Relaxed structures: P63/mmc Ru(10-11) on Pmc21 ScAlN2(110) [wurtzite (10-10)]

5 cells of Ru(10-11) on 2 of ScAlN2(110), with [4-51-3] along [1-11]; the film is strained by +1.4% and +0.5% in the plane and −0.6% along its normal. The learned potential PET-MAD placed the film on the substrate, for up to three pairs of terminations. DFT then relaxed up to 6 Å on each side of the interface, with the rest of the substrate held and the rest of the film rigid, and the same atoms of each slab alone.

The strained slab of P63/mmc Ru(10-11) alone (Ru60), relaxed in r2SCAN+rVV10:
60
Lattice="4.9339 6.7844 0 -4.9339 6.7844 0 0 0 24" pbc="T T F"
Ru 2.172 4.318 6.852
Ru -2.762 5.675 6.852
Ru 2.172 7.032 6.852
Ru -2.762 8.389 6.852
Ru 2.172 9.745 6.852
Ru -0.532 1.604 7.146
Ru -0.532 4.318 7.146
Ru -0.532 7.032 7.146
Ru -0.532 9.746 7.146
Ru -0.532 12.459 7.146
Ru 1.038 2.961 8.773
Ru 1.038 5.675 8.772
Ru -3.896 7.032 8.772
Ru 1.038 8.389 8.773
Ru 1.038 11.102 8.773
Ru -1.645 2.961 9.092
Ru -1.645 5.675 9.092
Ru 3.289 7.032 9.092
Ru -1.645 8.389 9.092
Ru -1.645 11.103 9.092
Ru -0.135 1.604 10.822
Ru -0.135 4.318 10.822
Ru -0.135 7.032 10.822
Ru -0.135 9.745 10.822
Ru -0.135 12.459 10.822
Ru 2.135 2.961 11.168
Ru -2.799 4.318 11.168
Ru 2.135 5.675 11.168
Ru -2.799 7.032 11.168
Ru 2.135 8.389 11.168
Ru -1.275 2.961 12.835
Ru -1.275 5.675 12.835
Ru 3.659 7.032 12.835
Ru -1.275 8.389 12.835
Ru -1.275 11.103 12.835
Ru 0.999 1.605 13.174
Ru 0.999 4.318 13.174
Ru -3.935 5.675 13.174
Ru 0.999 7.032 13.174
Ru 0.999 9.746 13.174
Ru -2.432 4.316 14.91
Ru 2.502 5.673 14.91
Ru -2.432 7.03 14.91
Ru 2.502 8.387 14.91
Ru -2.432 9.744 14.91
Ru -0.16 0.246 15.22
Ru -0.16 2.96 15.22
Ru -0.16 5.674 15.22
Ru -0.16 8.387 15.22
Ru -0.16 11.101 15.22
Ru 1.421 4.317 16.87
Ru -3.513 5.674 16.87
Ru 1.421 7.031 16.87
Ru -3.513 8.388 16.87
Ru 1.421 9.745 16.87
Ru -1.277 4.317 17.155
Ru 3.657 5.674 17.155
Ru -1.277 7.031 17.155
Ru 3.657 8.388 17.155
Ru -1.277 9.745 17.155
